Relaxed structures: P63/mmc CuS(0001) on Pm-3m SrTiO3(100)

6 cells of CuS(0001) on 5 of SrTiO3(100), with [11-20] along [010]; the film is strained by +3.9% and +0.0% in the plane and −0.8% along its normal. The learned potential PET-MAD placed the film on the substrate, for up to three pairs of terminations. DFT then relaxed up to 6 Å on each side of the interface, with the rest of the substrate held and the rest of the film rigid, and the same atoms of each slab alone.

The interface (36 Cu, 75 O, 36 S, 25 Sr and 25 Ti atoms), relaxed in r2SCAN+rVV10:
197
Lattice="3.902 0 0 0 19.5099 0 0 0 48" pbc="T T F"
O 1.989 0.035 7.169
O 0.046 1.98 7.175
O 1.989 3.937 7.169
O 0.046 5.881 7.175
O 1.989 7.839 7.169
O 0.046 9.783 7.175
O 1.989 11.741 7.169
O 0.046 13.685 7.175
O 1.989 15.643 7.169
O 0.046 17.587 7.175
Ti 1.89 1.905 7.263
Ti 1.89 5.806 7.263
Ti 1.89 9.708 7.263
Ti 1.89 13.61 7.263
Ti 1.89 17.512 7.263
Sr 3.867 3.886 9.003
Sr 3.867 7.787 9.003
Sr 3.867 11.69 9.003
Sr 3.867 15.591 9.003
Sr 3.867 19.494 9.003
O 1.97 1.957 9.103
O 1.97 5.859 9.103
O 1.97 9.761 9.103
O 1.97 13.663 9.103
O 1.97 17.565 9.103
O 1.979 0 11.054
Ti 1.908 1.948 11.071
O 0.022 1.952 11.054
O 1.979 3.902 11.054
Ti 1.908 5.85 11.071
O 0.022 5.854 11.054
O 1.979 7.804 11.054
O 0.022 9.756 11.054
Ti 1.908 9.752 11.071
O 1.979 11.707 11.054
O 0.022 13.658 11.054
Ti 1.908 13.654 11.071
O 1.979 15.608 11.054
O 0.022 17.56 11.054
Ti 1.908 17.556 11.071
Sr 0 0 12.993
O 1.951 1.951 12.993
Sr 0 3.902 12.993
O 1.951 5.853 12.993
Sr 0 7.804 12.993
O 1.951 9.755 12.993
Sr 0 11.706 12.993
O 1.951 13.657 12.993
Sr 0 15.608 12.993
O 1.951 17.559 12.993
O 1.951 0 14.944
O 0 1.951 14.944
Ti 1.951 1.951 14.944
O 1.951 3.902 14.944
O 0 5.853 14.944
Ti 1.951 5.853 14.944
O 1.951 7.804 14.944
O 0 9.755 14.944
Ti 1.951 9.755 14.944
O 1.951 11.706 14.944
O 0 13.657 14.944
Ti 1.951 13.657 14.944
O 1.951 15.608 14.944
O 0 17.559 14.944
Ti 1.951 17.559 14.944
Sr 0 0 16.895
O 1.951 1.951 16.895
Sr 0 3.902 16.895
O 1.951 5.853 16.895
Sr 0 7.804 16.895
O 1.951 9.755 16.895
Sr 0 11.706 16.895
O 1.951 13.657 16.895
Sr 0 15.608 16.895
O 1.951 17.559 16.895
O 1.951 0 18.846
O 0 1.951 18.846
Ti 1.951 1.951 18.846
O 1.951 3.902 18.846
O 0 5.853 18.846
Ti 1.951 5.853 18.846
O 1.951 7.804 18.846
O 0 9.755 18.846
Ti 1.951 9.755 18.846
O 1.951 11.706 18.846
O 0 13.657 18.846
Ti 1.951 13.657 18.846
O 1.951 15.608 18.846
O 0 17.559 18.846
Ti 1.951 17.559 18.846
O 1.952 5.835 20.746
O 1.952 1.942 20.823
Sr 0 3.923 20.763
Sr 0 7.789 20.756
O 1.952 9.783 20.814
Sr 0 11.745 20.773
O 1.952 13.604 20.766
Sr 3.901 15.601 20.766
O 1.95 17.608 20.759
Sr 3.901 19.469 20.77
O 1.953 3.895 22.733
O 0.001 5.839 22.677
O 1.953 7.807 22.661
O 0.001 13.635 22.726
O 1.951 15.605 22.663
O 3.901 17.583 22.706
O 1.952 0.034 22.821
O 0.003 1.962 22.816
Ti 1.95 1.958 22.768
Ti 1.953 5.855 22.761
O 0.002 9.755 22.804
Ti 1.951 9.753 22.769
O 1.952 11.673 22.839
Ti 1.95 13.67 22.813
Ti 1.949 17.543 22.792
Sr 0.003 3.969 24.544
Sr 0.003 7.75 24.478
O 1.951 5.892 24.605
Sr 3.9 11.738 24.595
Sr 3.901 15.608 24.567
O 1.947 17.491 24.627
Sr 3.899 19.497 24.57
O 1.954 13.713 24.652
O 1.957 2.048 24.803
O 1.954 9.594 24.784
Cu 1.972 2.45 26.737
Cu 1.969 9.198 26.736
S 0.023 1.568 27.523
S 1.981 4.649 27.498
S 0.02 8.076 27.484
S 1.987 11.385 27.5
S 0.033 14.604 27.533
Cu 0.031 5.828 27.557
S 2.004 17.842 27.584
Cu 1.982 15.636 27.674
Cu 0.037 12.391 27.755
Cu 0.055 18.884 27.77
Cu 1.986 4.846 29.749
Cu 0.034 1.611 29.784
Cu 0.033 8.094 29.752
Cu 1.988 11.366 29.78
Cu 0.037 14.628 29.812
Cu 1.988 17.878 29.832
S 1.984 0.568 30.511
S 0.034 3.808 30.495
S 1.985 7.045 30.492
S 0.036 10.301 30.495
S 1.987 13.567 30.514
S 0.037 16.828 30.524
S 1.987 0.569 32.608
S 0.036 3.82 32.608
S 1.987 7.072 32.608
S 0.036 10.324 32.608
S 1.987 13.575 32.608
S 0.036 16.827 32.608
Cu 1.985 2.767 33.274
Cu 0.034 6.019 33.274
Cu 1.985 9.271 33.274
Cu 0.034 12.522 33.274
Cu 1.985 15.774 33.274
Cu 0.034 19.026 33.274
Cu 0.033 1.708 35.59
S 1.985 2.752 35.589
Cu 1.984 4.96 35.59
S 0.034 6.003 35.589
Cu 0.033 8.212 35.59
S 1.985 9.255 35.589
Cu 1.984 11.463 35.59
S 0.034 12.507 35.589
Cu 0.033 14.715 35.59
S 1.985 15.758 35.589
Cu 1.984 17.967 35.59
S 0.034 19.01 35.589
Cu 1.956 2.745 37.891
Cu 0.005 5.996 37.891
Cu 1.956 9.248 37.891
Cu 0.005 12.499 37.891
Cu 1.956 15.751 37.891
Cu 0.005 19.003 37.891
S 1.96 0.539 38.55
S 0.009 3.791 38.55
S 1.96 7.042 38.55
S 0.009 10.294 38.55
S 1.96 13.546 38.55
S 0.009 16.797 38.55
S 1.953 0.489 40.734
S 0.002 3.74 40.734
S 1.953 6.992 40.734
S 0.002 10.244 40.734
S 1.953 13.495 40.734
S 0.002 16.747 40.734
Cu 0.002 1.53 40.884
Cu 1.953 4.782 40.884
Cu 0.002 8.034 40.884
Cu 1.953 11.286 40.884
Cu 0.002 14.537 40.884
Cu 1.953 17.789 40.884

The strained slab of P63/mmc CuS(0001) alone (36 Cu and 36 S atoms), relaxed in r2SCAN+rVV10:
72
Lattice="3.902 0 0 0 19.5099 0 0 0 26.88" pbc="T T F"
S 0.039 1.569 6.734
S 1.988 4.821 6.734
S 0.036 8.072 6.734
S 1.986 11.324 6.734
S 0.037 14.576 6.734
S 1.989 17.827 6.734
Cu 1.99 2.617 6.763
Cu 0.037 5.869 6.763
Cu 1.987 9.121 6.763
Cu 0.035 12.372 6.763
Cu 1.988 15.624 6.762
Cu 0.038 18.876 6.763
Cu 0.036 1.591 9.011
Cu 1.988 4.843 9.011
Cu 0.037 8.094 9.011
Cu 1.989 11.346 9.011
Cu 0.037 14.598 9.011
Cu 1.988 17.85 9.011
S 1.987 0.54 9.746
S 0.036 3.792 9.746
S 1.987 7.044 9.746
S 0.037 10.295 9.746
S 1.988 13.547 9.746
S 0.037 16.799 9.746
S 1.988 0.55 11.845
S 0.037 3.801 11.845
S 1.988 7.053 11.845
S 0.037 10.305 11.845
S 1.988 13.556 11.845
S 0.037 16.808 11.845
Cu 1.986 2.749 12.511
Cu 0.035 6 12.511
Cu 1.986 9.252 12.511
Cu 0.035 12.504 12.511
Cu 1.986 15.755 12.511
Cu 0.035 19.007 12.511
Cu 0.034 1.69 14.827
S 1.986 2.733 14.826
Cu 1.985 4.941 14.827
S 0.035 5.984 14.826
Cu 0.034 8.193 14.827
S 1.986 9.236 14.826
Cu 1.985 11.445 14.827
S 0.035 12.488 14.826
Cu 0.034 14.696 14.827
S 1.986 15.739 14.826
Cu 1.985 17.948 14.827
S 0.035 18.991 14.826
Cu 1.957 2.726 17.128
Cu 0.006 5.977 17.128
Cu 1.957 9.229 17.128
Cu 0.006 12.481 17.128
Cu 1.957 15.732 17.128
Cu 0.006 18.984 17.128
S 1.961 0.52 17.786
S 0.01 3.772 17.786
S 1.961 7.024 17.786
S 0.01 10.275 17.786
S 1.961 13.527 17.786
S 0.01 16.779 17.786
S 1.954 0.47 19.97
S 0.003 3.722 19.97
S 1.954 6.973 19.97
S 0.003 10.225 19.97
S 1.954 13.476 19.97
S 0.003 16.728 19.97
Cu 0.003 1.512 20.121
Cu 1.954 4.763 20.121
Cu 0.003 8.015 20.121
Cu 1.954 11.267 20.121
Cu 0.003 14.518 20.121
Cu 1.954 17.77 20.121

The interface (36 Cu, 75 O, 36 S, 25 Sr and 25 Ti atoms), relaxed in r2SCAN+rVV10:
197
Lattice="3.902 0 0 0 19.5099 0 0 0 48" pbc="T T F"
O 1.989 0.035 7.247
O 1.989 3.937 7.247
O 1.989 7.839 7.247
O 1.989 11.741 7.247
O 1.989 15.643 7.247
Ti 1.89 1.905 7.341
O 0.046 1.98 7.253
Ti 1.89 5.806 7.341
O 0.046 5.881 7.253
Ti 1.89 9.708 7.341
O 0.046 9.783 7.253
Ti 1.89 13.61 7.341
O 0.046 13.685 7.253
Ti 1.89 17.512 7.341
O 0.046 17.587 7.253
Sr 3.867 3.886 9.081
Sr 3.867 7.787 9.081
Sr 3.867 11.69 9.081
Sr 3.867 15.591 9.081
Sr 3.867 19.494 9.081
O 1.97 1.957 9.181
O 1.97 5.859 9.181
O 1.97 9.761 9.181
O 1.97 13.663 9.181
O 1.97 17.565 9.181
O 1.979 0 11.132
Ti 1.908 1.948 11.149
O 0.022 1.952 11.131
O 1.979 3.902 11.132
Ti 1.908 5.85 11.149
O 0.022 5.854 11.131
O 1.979 7.804 11.132
O 0.022 9.756 11.131
Ti 1.908 9.752 11.149
O 1.979 11.707 11.132
O 0.022 13.658 11.131
Ti 1.908 13.654 11.149
O 1.979 15.608 11.132
O 0.022 17.56 11.131
Ti 1.908 17.556 11.149
Sr 0 0 13.071
O 1.951 1.951 13.071
Sr 0 3.902 13.071
O 1.951 5.853 13.071
Sr 0 7.804 13.071
O 1.951 9.755 13.071
Sr 0 11.706 13.071
O 1.951 13.657 13.071
Sr 0 15.608 13.071
O 1.951 17.559 13.071
O 1.951 0 15.022
O 0 1.951 15.022
Ti 1.951 1.951 15.022
O 1.951 3.902 15.022
O 0 5.853 15.022
Ti 1.951 5.853 15.022
O 1.951 7.804 15.022
O 0 9.755 15.022
Ti 1.951 9.755 15.022
O 1.951 11.706 15.022
O 0 13.657 15.022
Ti 1.951 13.657 15.022
O 1.951 15.608 15.022
O 0 17.559 15.022
Ti 1.951 17.559 15.022
Sr 0 0 16.973
O 1.951 1.951 16.973
Sr 0 3.902 16.973
O 1.951 5.853 16.973
Sr 0 7.804 16.973
O 1.951 9.755 16.973
Sr 0 11.706 16.973
O 1.951 13.657 16.973
Sr 0 15.608 16.973
O 1.951 17.559 16.973
O 1.951 0 18.924
O 0 1.951 18.924
Ti 1.951 1.951 18.924
O 1.951 3.902 18.924
O 0 5.853 18.924
Ti 1.951 5.853 18.924
O 1.951 7.804 18.924
O 0 9.755 18.924
Ti 1.951 9.755 18.924
O 1.951 11.706 18.924
O 0 13.657 18.924
Ti 1.951 13.657 18.924
O 1.951 15.608 18.924
O 0 17.559 18.924
Ti 1.951 17.559 18.924
Sr 3.901 0.022 20.837
Sr 3.901 3.909 20.835
Sr 3.901 7.77 20.837
Sr 3.901 11.724 20.823
O 1.951 13.663 20.837
Sr 3.901 15.593 20.829
O 1.952 1.915 20.859
O 1.951 5.884 20.855
O 1.951 9.741 20.889
O 1.951 17.571 20.893
O 0.001 1.933 22.809
O 1.952 3.898 22.781
O 0 5.864 22.811
Ti 1.95 9.762 22.836
O 1.952 11.708 22.774
O 0.001 13.665 22.773
Ti 1.95 13.664 22.841
O 1.952 15.613 22.789
Ti 1.949 17.543 22.847
Ti 1.949 1.954 22.869
Ti 1.95 5.842 22.889
O 1.952 7.828 22.883
O 0.001 9.758 22.855
O 0.001 17.552 22.868
O 1.952 19.485 22.883
Sr 3.901 11.751 24.543
Sr 3.9 -0.001 24.604
Sr 3.9 3.883 24.607
Sr 3.901 7.803 24.61
Sr 3.901 15.563 24.612
O 1.954 1.985 24.747
O 1.951 5.818 24.748
O 1.952 13.661 24.708
O 1.952 9.858 24.836
O 1.951 17.462 24.847
Cu 1.953 10.295 26.789
Cu 1.952 17.013 26.805
Cu 1.948 3.902 27.442
Cu 0.002 13.601 27.401
S 0.003 11.349 27.548
S 1.954 14.733 27.522
Cu 3.895 0.608 27.607
S 1.946 1.678 27.629
S 3.901 4.927 27.637
Cu 3.901 7.146 27.618
S 0.002 17.879 27.606
S 1.952 8.187 27.666
S 3.878 11.475 29.712
S 1.933 14.762 29.691
S 1.905 1.684 29.795
S 3.844 4.939 29.814
S 1.909 8.231 29.82
S 3.873 17.941 29.759
Cu 1.921 12.537 30.397
Cu 3.878 15.739 30.422
Cu 1.913 18.963 30.437
Cu 3.846 2.736 30.471
Cu 1.88 6.008 30.471
Cu 3.851 9.314 30.451
Cu 0.109 0.426 32.736
S 0.11 2.635 32.737
Cu 2.06 3.678 32.736
S 2.061 5.886 32.737
Cu 0.109 6.929 32.736
S 0.11 9.138 32.737
Cu 2.06 10.181 32.736
S 2.061 12.39 32.737
Cu 0.109 13.432 32.736
S 0.11 15.641 32.737
Cu 2.06 16.684 32.736
S 2.061 18.893 32.737
Cu 0.109 2.618 35.051
Cu 2.06 5.87 35.051
Cu 0.109 9.122 35.051
Cu 2.06 12.373 35.051
Cu 0.109 15.625 35.051
Cu 2.06 18.877 35.051
S 2.06 1.564 35.716
S 0.109 4.816 35.716
S 2.06 8.068 35.716
S 0.109 11.319 35.716
S 2.06 14.571 35.716
S 0.109 17.823 35.716
S 2.057 1.567 37.819
S 0.106 4.819 37.819
S 2.057 8.071 37.819
S 0.106 11.322 37.819
S 2.057 14.574 37.819
S 0.106 17.826 37.819
Cu 0.108 0.519 38.532
Cu 2.059 3.771 38.532
Cu 0.108 7.022 38.532
Cu 2.059 10.274 38.532
Cu 0.108 13.525 38.532
Cu 2.059 16.777 38.532
S 0.098 0.522 40.8
Cu 0.098 2.73 40.793
S 2.049 3.774 40.8
Cu 2.049 5.982 40.793
S 0.098 7.025 40.8
Cu 0.098 9.234 40.793
S 2.049 10.277 40.8
Cu 2.049 12.485 40.793
S 0.098 13.529 40.8
Cu 0.098 15.737 40.793
S 2.049 16.78 40.8
Cu 2.049 18.989 40.793

The strained slab of P63/mmc CuS(0001) alone (36 Cu and 36 S atoms), relaxed in r2SCAN+rVV10:
72
Lattice="3.902 0 0 0 19.5099 0 0 0 26.88" pbc="T T F"
Cu 0.001 0.642 6.74
Cu 1.952 3.894 6.741
Cu 0.002 7.145 6.741
Cu 1.954 10.397 6.74
Cu 0.003 13.648 6.74
Cu 1.954 16.9 6.74
S 1.954 1.673 6.909
S 0.003 4.925 6.909
S 1.955 8.177 6.909
S 0.005 11.428 6.909
S 1.956 14.68 6.909
S 0.005 17.931 6.909
S 1.921 1.705 9.08
S 3.872 4.957 9.08
S 1.923 8.209 9.08
S 3.875 11.46 9.08
S 1.924 14.712 9.08
S 3.874 17.963 9.08
Cu 3.86 2.753 9.773
Cu 1.909 6.004 9.773
Cu 3.863 9.257 9.772
Cu 1.913 12.508 9.772
Cu 3.864 15.759 9.772
Cu 1.913 19.011 9.772
Cu 0.147 0.421 12.054
S 0.148 2.63 12.055
Cu 2.099 3.673 12.054
S 2.099 5.882 12.055
Cu 0.147 6.925 12.054
S 0.148 9.133 12.055
Cu 2.099 10.176 12.054
S 2.099 12.385 12.055
Cu 0.147 13.428 12.054
S 0.148 15.637 12.055
Cu 2.099 16.68 12.054
S 2.099 18.888 12.055
Cu 0.147 2.614 14.369
Cu 2.098 5.865 14.369
Cu 0.147 9.117 14.369
Cu 2.098 12.369 14.369
Cu 0.147 15.62 14.369
Cu 2.098 18.872 14.369
S 2.098 1.56 15.034
S 0.147 4.811 15.034
S 2.098 8.063 15.034
S 0.147 11.315 15.034
S 2.098 14.566 15.034
S 0.147 17.818 15.034
S 2.096 1.563 17.137
S 0.145 4.814 17.137
S 2.096 8.066 17.137
S 0.145 11.318 17.137
S 2.096 14.569 17.137
S 0.145 17.821 17.137
Cu 0.146 0.514 17.85
Cu 2.097 3.766 17.85
Cu 0.146 7.017 17.85
Cu 2.097 10.269 17.85
Cu 0.146 13.521 17.85
Cu 2.097 16.772 17.85
S 0.136 0.517 20.118
Cu 0.136 2.726 20.111
S 2.087 3.769 20.118
Cu 2.087 5.977 20.111
S 0.136 7.021 20.118
Cu 0.136 9.229 20.111
S 2.087 10.272 20.118
Cu 2.087 12.481 20.111
S 0.136 13.524 20.118
Cu 0.136 15.732 20.111
S 2.087 16.776 20.118
Cu 2.087 18.984 20.111

The interface (36 Cu, 75 O, 36 S, 25 Sr and 25 Ti atoms), relaxed in r2SCAN+rVV10:
197
Lattice="3.902 0 0 0 19.5099 0 0 0 48" pbc="T T F"
O 1.948 1.948 7.285
O 1.948 5.85 7.285
O 1.948 9.752 7.285
O 1.948 13.654 7.285
O 1.948 17.556 7.285
Sr 0.004 0.002 7.494
Sr 0.004 3.904 7.494
Sr 0.004 7.806 7.494
Sr 0.004 11.708 7.494
Sr 0.004 15.61 7.494
O 3.901 1.949 9.232
Ti 1.952 1.952 9.186
O 1.95 3.9 9.23
Ti 1.952 5.854 9.186
O 3.901 5.851 9.232
O 1.95 7.802 9.23
Ti 1.952 9.756 9.186
O 3.901 9.753 9.232
O 1.95 11.704 9.23
Ti 1.952 13.658 9.186
O 3.901 13.655 9.232
O 1.95 15.606 9.23
Ti 1.952 17.56 9.186
O 3.901 17.557 9.232
O 1.95 19.508 9.23
Sr 0.002 0.001 11.239
O 1.95 1.949 11.197
Sr 0.002 3.903 11.239
O 1.95 5.851 11.197
Sr 0.002 7.805 11.239
O 1.95 9.753 11.197
Sr 0.002 11.707 11.239
O 1.95 13.655 11.197
Sr 0.002 15.609 11.239
O 1.95 17.557 11.197
O 1.951 0 13.132
O 0 1.951 13.132
Ti 1.951 1.951 13.132
O 1.951 3.902 13.132
O 0 5.853 13.132
Ti 1.951 5.853 13.132
O 1.951 7.804 13.132
O 0 9.755 13.132
Ti 1.951 9.755 13.132
O 1.951 11.706 13.132
O 0 13.657 13.132
Ti 1.951 13.657 13.132
O 1.951 15.608 13.132
O 0 17.559 13.132
Ti 1.951 17.559 13.132
Sr 0 0 15.083
O 1.951 1.951 15.083
Sr 0 3.902 15.083
O 1.951 5.853 15.083
Sr 0 7.804 15.083
O 1.951 9.755 15.083
Sr 0 11.706 15.083
O 1.951 13.657 15.083
Sr 0 15.608 15.083
O 1.951 17.559 15.083
O 1.951 0 17.034
O 0 1.951 17.034
Ti 1.951 1.951 17.034
O 1.951 3.902 17.034
O 0 5.853 17.034
Ti 1.951 5.853 17.034
O 1.951 7.804 17.034
O 0 9.755 17.034
Ti 1.951 9.755 17.034
O 1.951 11.706 17.034
O 0 13.657 17.034
Ti 1.951 13.657 17.034
O 1.951 15.608 17.034
O 0 17.559 17.034
Ti 1.951 17.559 17.034
Sr 0 0 18.985
O 1.951 1.951 18.985
Sr 0 3.902 18.985
O 1.951 5.853 18.985
Sr 0 7.804 18.985
O 1.951 9.755 18.985
Sr 0 11.706 18.985
O 1.951 13.657 18.985
Sr 0 15.608 18.985
O 1.951 17.559 18.985
O 1.96 0.008 20.887
Ti 1.937 1.936 20.907
O 0.009 5.851 20.913
Ti 1.936 5.852 20.91
O 1.959 7.817 20.94
Ti 1.942 9.758 20.912
O 1.958 11.7 20.898
Ti 1.937 13.637 20.902
O 0.006 13.662 20.912
O 0.006 17.566 20.923
Ti 1.932 17.563 20.901
O 0.006 1.952 20.957
O 1.959 3.89 20.965
O 0.006 9.756 20.959
O 1.957 15.617 20.967
O 1.963 13.574 22.849
O 1.958 1.839 22.933
Sr 3.888 3.901 22.929
O 1.969 5.887 22.854
Sr 3.891 7.787 22.939
O 1.959 9.822 22.935
Sr 3.875 15.608 22.888
O 1.962 17.671 22.869
Sr 3.894 11.702 22.984
Sr 3.882 19.49 22.957
O 1.971 3.906 24.672
Ti 1.878 5.822 24.717
O 0.034 5.851 24.73
O 0.022 13.706 24.68
Ti 1.905 13.69 24.698
O 1.973 15.619 24.686
O 0.028 17.549 24.728
Ti 1.864 17.512 24.718
Ti 1.955 1.952 24.777
O 1.973 7.817 24.755
Ti 1.959 9.688 24.789
O 0.016 2.014 24.899
O 0.016 9.724 24.914
O 1.974 11.745 24.915
O 1.98 0.008 24.979
Cu 0.031 2.589 26.899
Cu 0.035 9.211 26.921
Cu 2.002 12.239 26.926
Cu 2.035 18.967 26.998
Cu 0.078 15.615 27.216
S 1.988 3.626 27.505
Cu 2.005 5.874 27.471
S 0.051 6.96 27.55
S 0.05 13.375 27.503
S 2.03 16.715 27.522
S 0.077 0.409 27.66
S 1.988 10.11 27.655
S 0.044 13.42 29.646
S 1.985 3.645 29.655
S 0.034 6.943 29.695
S 1.997 16.733 29.683
S 0.05 0.428 29.755
S 1.976 10.153 29.782
Cu 1.991 14.504 30.338
Cu 1.998 1.476 30.377
Cu 0.031 4.698 30.354
Cu 1.98 7.96 30.392
Cu 0.019 11.237 30.368
Cu 0.042 17.719 30.374
S 2.058 1.353 32.674
Cu 0.106 2.396 32.673
S 0.107 4.604 32.674
Cu 2.057 5.647 32.673
S 2.058 7.856 32.674
Cu 0.106 8.899 32.673
S 0.107 11.108 32.674
Cu 2.057 12.151 32.673
S 2.058 14.36 32.674
Cu 0.106 15.402 32.673
S 0.107 17.611 32.674
Cu 2.057 18.654 32.673
Cu 2.057 1.337 34.989
Cu 0.106 4.588 34.989
Cu 2.057 7.84 34.989
Cu 0.106 11.091 34.989
Cu 2.057 14.343 34.989
Cu 0.106 17.595 34.989
S 0.106 0.282 35.654
S 2.057 3.534 35.654
S 0.106 6.786 35.654
S 2.057 10.037 35.654
S 0.106 13.289 35.654
S 2.057 16.541 35.654
S 0.103 0.285 37.756
S 2.054 3.537 37.756
S 0.103 6.789 37.756
S 2.054 10.04 37.756
S 0.103 13.292 37.756
S 2.054 16.544 37.756
Cu 0.105 2.489 38.469
Cu 2.056 5.74 38.469
Cu 0.105 8.992 38.469
Cu 2.056 12.243 38.469
Cu 0.105 15.495 38.469
Cu 2.056 18.747 38.469
Cu 2.046 1.448 40.731
S 0.095 2.492 40.737
Cu 0.094 4.7 40.731
S 2.046 5.743 40.737
Cu 2.046 7.952 40.731
S 0.095 8.995 40.737
Cu 0.094 11.203 40.731
S 2.046 12.247 40.737
Cu 2.046 14.455 40.731
S 0.095 15.498 40.737
Cu 0.094 17.707 40.731
S 2.046 18.75 40.737
